Relaxed structures from a DFT study of interstitial C near the interface of SiO2 on the polar faces of 4H-SiC

They can include metastable forms and reference structures, such as a clean host or a free molecule. Learned potentials proposed many of the starting structures, and made any amorphous part.

A periodic cell (C92H8O63Si120), relaxed in r2SCAN:
283
Lattice="11.0972 0 0 -0.4268 11.089 0 -0.8096 0.6209 25.9901" pbc="T T T"
C 4.049 4.629 0.528
C 6.187 6.888 0.622
C 3.189 7.647 0.601
C 7.992 1.096 0.746
C 4.96 1.655 0.687
C 9.262 6.059 0.654
C 8.326 9.126 0.654
C 10.89 0.227 0.78
C 1.908 2.431 0.781
C 7.058 3.934 0.777
C 0.974 5.364 0.781
C 0.207 8.344 0.793
C 5.33 9.853 0.772
C 2.337 10.6 0.762
C 10.023 3.127 0.863
Si 2.755 5.881 1.18
Si 7.95 7.314 1.214
Si 3.643 2.915 1.272
Si 5.749 5.149 1.274
Si 4.903 8.114 1.298
Si 1.919 8.851 1.336
Si 7.054 10.376 1.277
Si 1.495 0.718 1.406
Si 6.623 2.222 1.363
Si 0.623 3.634 1.411
Si 8.772 4.421 1.381
Si -0.252 6.624 1.419
Si 10.034 9.587 1.354
Si 4.055 11.068 1.377
Si 9.655 1.44 1.524
C 2.765 5.873 3.129
C 7.898 7.356 3.149
C 6.614 2.186 3.244
C 3.637 2.923 3.186
C 5.741 5.148 3.177
C 4.897 8.096 3.187
C 1.924 8.834 3.224
C 10.021 9.571 3.239
C 7.053 10.348 3.184
C 4.053 11.059 3.249
C 1.493 0.705 3.277
C 0.638 3.647 3.283
C 8.744 4.4 3.264
C -0.22 6.618 3.281
C 9.617 1.43 3.351
Si 5.328 3.421 3.845
Si 2.356 4.156 3.834
Si 7.456 5.639 3.829
Si 4.462 6.37 3.813
Si 1.501 7.101 3.841
Si 6.615 8.593 3.797
Si 6.188 0.461 3.862
Si 3.206 1.204 3.874
Si 0.228 1.932 3.934
Si 8.315 2.679 3.895
Si 10.452 4.887 3.891
Si 9.589 7.844 3.861
Si 3.626 9.328 3.858
Si 0.639 10.058 3.877
Si 8.745 10.79 3.896
C 5.325 3.407 5.744
C 2.355 4.148 5.742
C 7.45 5.629 5.729
C 4.463 6.366 5.719
C 1.5 7.096 5.741
C 6.603 8.586 5.71
C 6.182 0.44 5.753
C 3.198 1.193 5.77
C 0.213 1.921 5.804
C 8.307 2.66 5.774
C 10.452 4.876 5.77
C 9.588 7.837 5.752
C 3.62 9.322 5.753
C 0.633 10.051 5.771
C 8.735 10.779 5.775
Si 1.491 0.689 6.408
Si 9.587 1.42 6.388
Si 6.597 2.161 6.379
Si 3.625 2.915 6.392
Si 0.648 3.654 6.385
Si 8.734 4.39 6.368
Si 5.741 5.137 6.356
Si 2.771 5.868 6.38
Si -0.212 6.605 6.364
Si 7.873 7.353 6.353
Si 4.898 8.086 6.361
Si 1.918 8.817 6.385
Si 10.018 9.554 6.394
Si 7.026 10.296 6.387
Si 4.049 11.043 6.392
C 8.733 4.375 8.248
C 5.732 5.127 8.242
C -0.21 6.6 8.243
C 7.866 7.348 8.232
C 1.483 0.684 8.295
C 9.58 1.406 8.26
C 6.585 2.141 8.262
C 3.619 2.901 8.289
C 0.647 3.644 8.263
C 2.764 5.858 8.279
C 4.894 8.078 8.26
C 1.912 8.811 8.277
C 10.016 9.551 8.279
C 7.019 10.292 8.281
C 4.04 11.033 8.288
Si 6.995 3.872 8.841
Si 9.165 6.128 8.827
Si 7.877 0.93 8.916
Si 4.886 1.664 8.943
Si 1.913 2.415 8.928
Si 10.04 3.121 8.853
Si 4.038 4.623 8.92
Si 1.055 5.363 8.911
Si 6.169 6.845 8.888
Si 3.194 7.58 8.915
Si 0.201 8.315 8.901
Si 8.3 9.058 8.901
Si 5.313 9.795 8.922
Si 2.335 10.535 8.917
Si -0.662 11.28 8.911
C 10.047 3.099 10.715
C 6.981 3.852 10.693
C 9.16 6.123 10.677
C 7.875 0.925 10.829
C 1.905 2.414 10.834
C 4.036 4.614 10.829
C 1.049 5.349 10.821
C 6.164 6.834 10.787
C 3.192 7.572 10.822
C 0.191 8.301 10.792
C 8.294 9.048 10.796
C 5.308 9.787 10.828
C 2.324 10.528 10.804
C -0.671 11.279 10.803
C 4.878 1.653 10.872
Si 8.728 4.358 11.111
Si 1.469 0.678 11.414
Si 5.768 5.096 11.398
Si -0.26 6.565 11.401
Si 7.879 7.302 11.392
Si 1.894 8.802 11.422
Si 10.009 9.546 11.401
Si 7.019 10.28 11.444
Si 9.582 1.427 11.46
Si 6.602 2.165 11.459
Si 3.597 2.903 11.506
Si 0.599 3.625 11.459
Si 2.761 5.847 11.46
Si 4.898 8.062 11.468
Si 4.016 10.999 11.482
C 8.73 4.333 12.836
C 1.467 0.671 13.271
C 5.807 5.074 13.281
C -0.293 6.528 13.302
C 7.894 7.265 13.288
C 1.871 8.79 13.296
C 10.006 9.552 13.272
C 7.015 10.269 13.331
C 9.573 1.443 13.444
C 6.611 2.166 13.397
C 0.554 3.619 13.41
C 2.773 5.852 13.369
C 4.91 8.046 13.412
C 4.006 10.971 13.403
C 3.573 2.912 13.471
Si 7.628 5.433 13.811
Si 8.347 2.873 13.896
Si 10.187 4.787 13.861
Si 4.542 6.289 13.935
Si 1.411 7.067 13.903
Si 9.588 7.807 13.854
Si 0.608 10.036 13.885
Si 8.719 10.764 13.949
Si 6.158 0.408 13.962
Si 3.151 1.137 13.975
Si 0.215 1.866 13.998
Si 5.338 3.403 13.972
Si 2.233 4.184 14.046
Si 6.652 8.516 13.967
Si 3.546 9.203 14.042
C 8.712 4.402 15.162
H 1.244 7.146 15.348
O 9.529 7.927 15.487
O 0.651 10.191 15.531
O 2.934 1.005 15.608
O 5.497 3.607 15.605
O 4.765 6.145 15.568
O 6.97 8.536 15.602
O 8.718 10.488 15.584
O 5.606 11.438 15.574
O 0.411 1.645 15.661
O 1.958 4.449 15.662
O 3.314 8.903 15.66
Si 8.466 8.973 16.146
Si 1.503 0.521 16.228
H 8.693 4.441 16.248
Si 5.15 4.889 16.532
Si 6.178 0.653 17.136
H 10.359 1.695 17.073
Si 2.356 5.083 17.108
O 2.394 6.697 17.099
Si 3.035 8.192 17.11
O 7.404 1.683 17.303
O 3.841 4.526 17.407
O 4.838 1.368 17.708
O 6.225 5.251 17.677
O 8.709 8.868 17.717
O 4.479 8.112 17.82
O 1.152 11.446 17.828
O 9.974 1.434 17.921
O 6.027 10.319 17.872
O 2.026 9.048 18.041
O 1.459 4.517 18.332
Si 8.561 2.032 18.372
O 8.633 3.653 18.513
O 8.873 6.351 18.675
Si 5.528 8.991 18.661
Si 8.337 7.865 18.928
Si 1.401 10.252 18.923
Si 4.494 2.134 19.096
O 6.727 7.985 19.064
O 2.921 2.478 19.184
Si 5.812 4.968 19.261
O 5.411 3.41 19.378
Si 8.624 4.954 19.478
Si 1.817 3.566 19.614
O 8.137 1.285 19.749
O 0.004 9.906 19.651
H 4.764 5.856 19.753
O 4.815 9.494 20.014
O 0.441 2.858 20.105
O 7.158 5.132 20.148
O 2.432 10.599 20.143
O 4.909 1.092 20.252
O 9.021 8.407 20.273
O 9.714 4.701 20.633
Si 3.974 10.709 20.647
Si 10.059 9.511 20.825
O 2.412 4.415 20.887
Si -0.589 3.424 21.243
Si 8.615 0.98 21.258
O 9.173 10.777 21.325
O 9.482 2.274 21.724
O 1.149 6.519 21.693
O -0.251 8.807 22.058
O 7.26 0.77 22.155
Si 1.59 5.021 22.158
O 4.348 10.66 22.223
O 0.351 3.998 22.429
Si 0.258 7.414 22.716
Si 5.54 11.401 23.035
O -0.922 6.414 23.17
O 2.339 5.187 23.584
O 5.309 1.443 23.957
O 6.64 7.546 23.972
O 1.238 7.789 23.968
O 4.798 5.968 24.236
O 3.95 8.319 24.224
C 7.672 8.299 24.201
O 6.063 10.346 24.158
O 4.235 3.648 24.266
O 8.547 4.758 24.335
O 8.792 7.781 24.31
O 2.233 10.104 24.295
O 8.633 10.985 24.267
O 0.005 11.487 24.328
O 2.708 1.582 24.372
O 9.894 2.444 24.4
Si 3.544 5.034 24.639
Si 9.424 6.146 24.645
Si 2.416 8.567 24.73
Si 4.155 2.164 24.805
Si 5.165 7.418 24.773
Si 7.485 10.027 24.823
Si 10.132 0.926 24.918
Si 1.497 11.376 24.912
Si 8.762 3.35 25.134
O 7.517 2.203 25.343
O -0.194 5.891 25.372
H 1.022 3.069 25.675
H 6.271 4.539 25.672
H -0.613 8.927 25.687
H 4.485 10.487 25.67

A periodic cell (C92H8O63Si120, charge +1, net moment 1 μB), relaxed in r2SCAN:
283
Lattice="11.0972 0 0 -0.4268 11.089 0 -0.8096 0.6209 25.9901" pbc="T T T"
C 4.034 4.593 0.516
C 9.092 6.244 0.631
C 3.183 7.642 0.595
C 7.986 1.112 0.72
C 4.955 1.638 0.692
C 0.905 5.376 0.676
C 6.138 6.875 0.724
C 8.296 9.145 0.708
C 10.889 0.233 0.796
C 1.892 2.433 0.767
C 9.989 3.166 0.796
C 7.016 3.941 0.756
C 0.205 8.388 0.789
C 5.326 9.841 0.78
C 2.346 10.602 0.759
Si 2.728 5.873 1.125
Si 3.63 2.899 1.268
Si 8.714 4.458 1.313
Si 5.706 5.142 1.307
Si -0.289 6.682 1.346
Si 7.822 7.425 1.348
Si 4.87 8.113 1.323
Si 1.92 8.86 1.328
Si 7.041 10.399 1.265
Si 1.492 0.719 1.403
Si 6.607 2.226 1.355
Si 0.592 3.646 1.363
Si 10.012 9.606 1.384
Si 4.054 11.062 1.387
Si 9.64 1.466 1.499
C 2.733 5.875 3.095
C 6.601 2.2 3.237
C 3.62 2.923 3.184
C 0.614 3.665 3.244
C 8.722 4.442 3.211
C 5.712 5.146 3.199
C -0.259 6.633 3.223
C 7.858 7.39 3.223
C 4.87 8.11 3.21
C 1.909 8.845 3.221
C 7.033 10.369 3.188
C 1.483 0.715 3.275
C 9.601 1.455 3.33
C 10.005 9.589 3.259
C 4.04 11.065 3.259
Si 2.334 4.164 3.814
Si 7.423 5.656 3.84
Si 4.43 6.38 3.812
Si 1.474 7.111 3.813
Si 6.575 8.63 3.834
Si 6.172 0.477 3.868
Si 3.191 1.211 3.878
Si 0.212 1.949 3.916
Si 8.298 2.705 3.872
Si 5.305 3.424 3.852
Si 10.429 4.906 3.857
Si 9.568 7.867 3.871
Si 3.602 9.34 3.872
Si 0.625 10.072 3.881
Si 8.723 10.814 3.895
C 5.308 3.414 5.747
C 2.337 4.157 5.728
C 10.433 4.891 5.746
C 7.432 5.638 5.734
C 4.441 6.376 5.719
C 1.478 7.104 5.721
C 6.58 8.606 5.733
C 6.167 0.455 5.758
C 3.183 1.203 5.772
C 0.199 1.936 5.79
C 8.293 2.681 5.757
C 9.576 7.848 5.756
C 3.601 9.334 5.763
C 0.619 10.064 5.773
C 8.719 10.797 5.776
Si 1.478 0.702 6.407
Si 9.574 1.438 6.382
Si 6.585 2.175 6.379
Si 3.607 2.924 6.391
Si 0.63 3.667 6.374
Si 8.721 4.403 6.365
Si 5.721 5.146 6.357
Si 2.75 5.876 6.373
Si -0.226 6.615 6.36
Si 7.857 7.366 6.358
Si 4.877 8.097 6.372
Si 1.9 8.825 6.385
Si 10.006 9.569 6.395
Si 7.012 10.315 6.399
Si 4.035 11.055 6.399
C 8.722 4.387 8.244
C 5.718 5.139 8.241
C -0.222 6.609 8.24
C 7.854 7.36 8.234
C 1.47 0.697 8.294
C 9.568 1.42 8.257
C 6.575 2.153 8.261
C 3.605 2.913 8.288
C 0.633 3.657 8.256
C 2.749 5.869 8.274
C 4.879 8.088 8.266
C 1.898 8.819 8.276
C 10.003 9.563 8.28
C 7.007 10.306 8.289
C 4.029 11.045 8.292
Si 6.984 3.883 8.842
Si 9.155 6.139 8.829
Si 7.868 0.942 8.923
Si 4.876 1.675 8.946
Si 1.901 2.426 8.929
Si 10.03 3.133 8.855
Si 4.025 4.634 8.921
Si 1.044 5.372 8.912
Si 6.157 6.854 8.893
Si 3.181 7.588 8.92
Si 0.19 8.325 8.904
Si 8.29 9.07 8.908
Si 5.303 9.805 8.929
Si 2.324 10.544 8.919
Si -0.672 11.291 8.914
C 10.04 3.108 10.719
C 6.973 3.862 10.693
C 9.152 6.133 10.678
C 7.868 0.936 10.833
C 1.896 2.425 10.833
C 4.027 4.625 10.828
C 1.041 5.358 10.822
C 6.157 6.843 10.788
C 3.183 7.581 10.825
C 0.183 8.31 10.794
C 8.286 9.058 10.8
C 5.3 9.796 10.832
C 2.315 10.537 10.805
C -0.68 11.29 10.804
C 4.869 1.664 10.873
Si 8.716 4.372 11.115
Si 1.459 0.69 11.42
Si 5.758 5.107 11.403
Si -0.269 6.575 11.408
Si 7.87 7.313 11.398
Si 1.885 8.812 11.43
Si 10 9.557 11.41
Si 9.573 1.437 11.472
Si 6.594 2.176 11.466
Si 3.588 2.916 11.511
Si 0.591 3.636 11.468
Si 2.751 5.858 11.468
Si 4.89 8.072 11.476
Si 7.01 10.291 11.454
Si 4.008 11.009 11.489
C 8.73 4.335 12.839
C 1.464 0.681 13.273
C 5.806 5.08 13.282
C -0.295 6.535 13.307
C 7.892 7.27 13.29
C 1.868 8.797 13.302
C 10.005 9.56 13.278
C 7.012 10.276 13.34
C 6.607 2.172 13.399
C 0.551 3.626 13.415
C 2.769 5.86 13.373
C 4.909 8.051 13.415
C 4.004 10.978 13.406
C 9.571 1.449 13.452
C 3.57 2.923 13.469
Si 7.623 5.441 13.817
Si 8.341 2.88 13.905
Si 10.184 4.796 13.87
Si 4.539 6.296 13.944
Si 1.407 7.076 13.914
Si 9.585 7.816 13.862
Si 0.607 10.047 13.896
Si 6.152 0.418 13.977
Si 3.15 1.149 13.975
Si 0.213 1.875 14.013
Si 5.334 3.41 13.978
Si 6.65 8.522 13.978
Si 8.715 10.77 13.964
Si 2.228 4.195 14.059
Si 3.545 9.209 14.053
C 8.704 4.412 15.165
H 1.244 7.152 15.36
O 9.529 7.933 15.491
O 0.663 10.208 15.538
O 6.023 0.372 15.586
O 2.944 1.028 15.604
O 5.496 3.607 15.607
O 4.765 6.142 15.572
O 6.973 8.536 15.607
O 8.716 10.49 15.594
O 0.417 1.655 15.669
O 1.947 4.463 15.669
O 3.327 8.896 15.665
Si 1.52 0.537 16.236
Si 8.468 8.974 16.163
H 8.683 4.451 16.252
Si 5.147 4.886 16.541
H 10.351 1.69 17.116
Si 2.352 5.084 17.124
O 2.403 6.701 17.115
Si 3.067 8.188 17.125
Si 6.185 0.638 17.158
O 7.398 1.681 17.33
O 3.835 4.516 17.406
O 6.22 5.245 17.686
O 8.723 8.862 17.728
O 4.841 1.306 17.774
O 4.522 8.092 17.814
O 6.075 10.291 17.848
O 1.209 11.47 17.829
O 9.964 1.413 17.958
O 2.079 9.067 18.052
O 1.461 4.508 18.346
Si 8.552 2.02 18.408
O 8.634 3.643 18.53
O 8.877 6.347 18.69
Si 5.562 8.983 18.661
Si 1.449 10.274 18.926
Si 8.371 7.869 18.956
Si 4.492 2.107 19.144
O 6.763 7.997 19.107
O 2.916 2.459 19.197
Si 5.8 4.954 19.269
O 5.406 3.394 19.378
Si 8.609 4.951 19.486
Si 1.81 3.543 19.624
O 0.014 9.96 19.583
O 8.123 1.277 19.788
H 4.746 5.84 19.755
O 4.829 9.513 19.985
O 0.426 2.857 20.129
O 7.144 5.127 20.154
O 2.452 10.587 20.18
O 4.891 1.106 20.343
O 9.108 8.406 20.28
O 9.69 4.703 20.652
Si 4.001 10.694 20.689
Si -0.974 9.551 20.792
O 2.41 4.371 20.907
Si 8.623 0.96 21.291
Si -0.615 3.425 21.254
O 9.221 10.787 21.327
O 1.22 6.5 21.726
O 9.468 2.275 21.752
O -0.052 8.912 21.975
O 7.296 0.71 22.219
Si 1.603 4.983 22.175
O 4.424 10.556 22.252
O 0.296 4.046 22.447
Si 0.374 7.519 22.659
O 10.105 6.7 23.007
Si 5.655 11.17 23.112
O 2.349 5.029 23.608
O 1.349 7.778 23.944
O 6.317 9.957 24.021
O 8.675 4.573 24.097
O 5.381 1.127 24.153
O 4.75 5.943 24.232
O 4.364 3.552 24.264
Si 9.489 5.983 24.299
O 4.116 8.294 24.317
O 2.343 10.084 24.31
O 8.637 10.964 24.319
O 0.047 11.394 24.344
O 2.756 1.551 24.354
O 9.974 2.367 24.418
O 6.89 7.025 24.474
Si 3.588 4.926 24.627
O 8.615 8.435 24.632
Si 2.548 8.542 24.723
Si 4.23 2.06 24.808
Si 10.177 0.851 24.933
Si 5.309 7.301 24.871
Si 7.699 9.782 24.858
Si 1.551 11.338 24.901
C 8.179 7.154 25.032
Si 8.799 3.269 25.066
O 7.513 2.199 25.315
O -0.27 5.859 25.262
H 1.028 3.051 25.659
H 6.2 4.533 25.65
H -0.615 9.001 25.684
H 4.482 10.459 25.678

A periodic cell (C92H8O63Si120), relaxed in r2SCAN:
283
Lattice="11.0972 0 0 -0.4268 11.089 0 -0.8096 0.6209 25.9901" pbc="T T T"
C 4.077 4.623 0.51
C 4.948 1.633 0.647
C 9.284 6.003 0.591
C 3.199 7.624 0.637
C 7.972 1.033 0.749
C 6.182 6.844 0.702
C 8.306 9.026 0.685
C 10.862 0.124 0.754
C 1.903 2.38 0.762
C 10.036 3.034 0.827
C 7.058 3.888 0.781
C 0.999 5.295 0.77
C 0.204 8.289 0.805
C 5.323 9.808 0.78
C 2.328 10.559 0.75
Si 3.641 2.892 1.239
Si 2.775 5.848 1.171
Si 7.934 7.269 1.237
Si 5.754 5.116 1.297
Si 4.906 8.076 1.337
Si 1.916 8.817 1.344
Si 7.053 10.311 1.271
Si 1.472 0.661 1.376
Si 6.612 2.172 1.354
Si 0.628 3.569 1.405
Si 8.778 4.33 1.363
Si -0.212 6.574 1.417
Si 10.005 9.508 1.366
Si 4.049 11.037 1.355
Si 9.647 1.356 1.508
C 2.765 5.836 3.125
C 6.607 2.145 3.237
C 3.633 2.891 3.165
C 8.753 4.357 3.243
C 5.741 5.103 3.194
C 7.912 7.295 3.164
C 4.897 8.063 3.214
C 1.92 8.801 3.23
C 10.015 9.521 3.249
C 7.051 10.302 3.185
C 4.048 11.029 3.235
C 1.481 0.663 3.258
C 9.614 1.379 3.339
C 0.635 3.6 3.276
C -0.22 6.569 3.272
Si 5.322 3.38 3.844
Si 2.355 4.119 3.826
Si 7.458 5.591 3.834
Si 4.462 6.333 3.821
Si 1.505 7.066 3.839
Si 6.621 8.55 3.804
Si 6.185 0.419 3.856
Si 3.197 1.171 3.855
Si 0.223 1.888 3.926
Si 8.313 2.631 3.881
Si 10.457 4.84 3.886
Si 9.592 7.799 3.87
Si 3.624 9.299 3.861
Si 0.632 10.021 3.876
Si 8.74 10.744 3.897
C 6.18 0.409 5.75
C 5.322 3.375 5.744
C 2.353 4.12 5.736
C 7.452 5.593 5.732
C 4.462 6.337 5.725
C 1.499 7.067 5.739
C 6.607 8.553 5.715
C 3.193 1.166 5.758
C 0.21 1.89 5.798
C 8.306 2.63 5.764
C 10.451 4.845 5.766
C 9.591 7.803 5.758
C 3.618 9.297 5.756
C 0.63 10.024 5.771
C 8.733 10.749 5.777
Si 1.49 0.662 6.404
Si 9.586 1.391 6.385
Si 6.595 2.132 6.375
Si 3.621 2.887 6.387
Si 0.648 3.624 6.381
Si 8.735 4.358 6.368
Si 5.74 5.107 6.356
Si 2.77 5.839 6.38
Si -0.211 6.575 6.366
Si 7.875 7.321 6.356
Si 4.898 8.06 6.362
Si 1.916 8.792 6.385
Si 10.018 9.525 6.395
Si 7.024 10.267 6.388
Si 4.046 11.02 6.389
C 8.734 4.356 8.247
C 5.732 5.109 8.242
C -0.209 6.58 8.245
C 7.867 7.329 8.235
C 1.483 0.667 8.293
C 9.58 1.389 8.258
C 6.586 2.123 8.259
C 3.617 2.882 8.287
C 0.647 3.626 8.26
C 2.763 5.84 8.279
C 4.893 8.061 8.261
C 1.911 8.793 8.277
C 10.015 9.532 8.281
C 7.018 10.274 8.282
C 4.039 11.017 8.287
Si 6.996 3.856 8.839
Si 9.165 6.112 8.828
Si 7.877 0.913 8.916
Si 4.886 1.649 8.94
Si 1.913 2.398 8.927
Si 10.041 3.105 8.853
Si 4.037 4.606 8.919
Si 1.055 5.345 8.912
Si 6.168 6.828 8.889
Si 3.193 7.564 8.916
Si 0.201 8.298 8.902
Si 8.299 9.042 8.904
Si 5.312 9.78 8.922
Si 2.334 10.52 8.917
Si -0.661 11.263 8.909
C 10.048 3.094 10.715
C 6.983 3.847 10.691
C 9.16 6.118 10.679
C 7.875 0.92 10.828
C 1.905 2.407 10.835
C 4.036 4.607 10.828
C 1.049 5.341 10.823
C 6.164 6.828 10.789
C 3.192 7.566 10.825
C 0.191 8.294 10.793
C 8.292 9.044 10.802
C 5.307 9.782 10.829
C 2.324 10.522 10.806
C -0.67 11.273 10.802
C 4.878 1.648 10.871
Si 8.729 4.354 11.111
Si 1.469 0.673 11.417
Si 5.769 5.091 11.397
Si -0.26 6.559 11.403
Si 7.879 7.298 11.396
Si 1.893 8.797 11.424
Si 10.01 9.541 11.402
Si 7.016 10.279 11.449
Si 9.584 1.424 11.457
Si 6.603 2.163 11.455
Si 3.597 2.898 11.507
Si 0.601 3.62 11.463
Si 2.761 5.842 11.46
Si 4.899 8.059 11.47
Si 4.017 10.996 11.484
C 8.732 4.339 12.836
C 1.467 0.675 13.276
C 5.808 5.08 13.28
C -0.292 6.532 13.306
C 7.893 7.271 13.295
C 1.869 8.795 13.299
C 10.007 9.557 13.272
C 7.01 10.282 13.343
C 9.576 1.452 13.437
C 6.612 2.178 13.388
C 0.557 3.624 13.418
C 2.775 5.856 13.368
C 4.912 8.054 13.417
C 4.007 10.979 13.405
C 3.574 2.917 13.474
Si 7.629 5.437 13.811
Si 8.348 2.878 13.892
Si 10.188 4.792 13.863
Si 4.544 6.297 13.932
Si 1.413 7.072 13.905
Si 9.589 7.814 13.856
Si 0.608 10.042 13.895
Si 8.721 10.778 13.939
Si 6.153 0.433 13.971
Si 3.151 1.143 13.98
Si 0.215 1.872 14.003
Si 5.338 3.411 13.971
Si 6.655 8.527 13.978
Si 3.546 9.216 14.039
Si 2.237 4.194 14.055
C 8.712 4.405 15.162
H 1.252 7.147 15.351
O 9.536 7.948 15.487
O 0.652 10.205 15.543
O 5.997 0.474 15.585
O 2.934 1.018 15.614
O 5.493 3.619 15.605
O 4.771 6.16 15.563
O 6.987 8.567 15.613
O 8.73 10.524 15.574
O 0.408 1.656 15.667
O 1.973 4.481 15.673
O 3.305 8.95 15.657
Si 8.489 9.012 16.141
Si 1.503 0.538 16.239
H 8.691 4.446 16.248
Si 5.163 4.909 16.529
Si 6.161 0.785 17.147
H 10.345 1.736 17.098
Si 2.377 5.133 17.112
O 2.431 6.749 17.103
Si 3.056 8.249 17.115
O 7.38 1.831 17.309
O 3.857 4.559 17.419
O 6.256 5.284 17.652
O 8.777 8.955 17.707
O 4.821 1.465 17.783
O 4.525 8.19 17.776
O 6.064 10.434 17.831
O 1.165 11.488 17.845
O 9.944 1.499 17.946
O 2.062 9.099 18.074
O 1.465 4.606 18.342
Si 8.546 2.144 18.385
O 8.695 3.759 18.552
Si 5.565 9.097 18.599
O 8.93 6.455 18.69
Si 8.388 7.97 18.924
O 6.772 8.096 19.003
Si 1.434 10.307 18.956
Si 4.509 2.25 19.178
Si 5.856 5.05 19.246
O 2.964 2.69 19.367
O 5.487 3.49 19.416
Si 8.672 5.068 19.507
Si 1.807 3.763 19.7
H 4.784 5.931 19.694
O 0.054 9.962 19.716
O 8.078 1.414 19.754
O 4.824 9.607 19.929
O 7.192 5.26 20.138
O 0.462 2.999 20.195
O 2.468 10.682 20.163
O 4.914 1.198 20.329
O 9.049 8.518 20.277
O 9.739 4.844 20.698
Si 4.015 10.786 20.658
O 2.238 4.768 20.932
Si 10.047 9.645 20.859
Si 8.592 1.115 21.252
Si -0.589 3.549 21.317
O 9.182 10.945 21.275
O 9.439 2.422 21.713
O 5.786 7.387 21.761
C 6.415 8.323 21.785
O 0.646 6.593 22.028
O 7.286 0.887 22.195
O -0.365 9.017 22.187
O 4.447 10.648 22.213
Si 1.461 5.219 22.301
O 0.32 4.073 22.572
Si -0.041 7.673 23.015
Si 5.575 11.468 23.057
O 2.443 5.482 23.568
O 9.649 7.136 23.709
O 5.224 1.52 23.867
O 1.098 7.946 24.143
O 4.121 3.696 24.208
O 9.746 2.143 24.327
O 8.624 4.655 24.328
O 5.041 5.995 24.302
O 3.956 8.219 24.282
O 2.365 10.124 24.323
O 6.112 10.531 24.25
O 8.679 10.471 24.315
O -0.016 11.315 24.323
O 2.626 1.596 24.37
O 6.776 8.156 24.395
Si 3.654 5.16 24.611
Si 4.083 2.203 24.756
Si 5.32 7.5 24.84
Si 2.446 8.577 24.784
Si 7.338 9.676 24.829
Si 10.043 0.626 24.875
Si 9.316 6.063 24.907
Si 1.488 11.336 24.897
Si 8.761 3.196 25.096
O 7.448 2.146 25.345
O -0.213 5.715 25.361
H 1.002 3.021 25.658
H 6.26 4.498 25.676
H -0.628 8.879 25.7
H 4.48 10.437 25.678
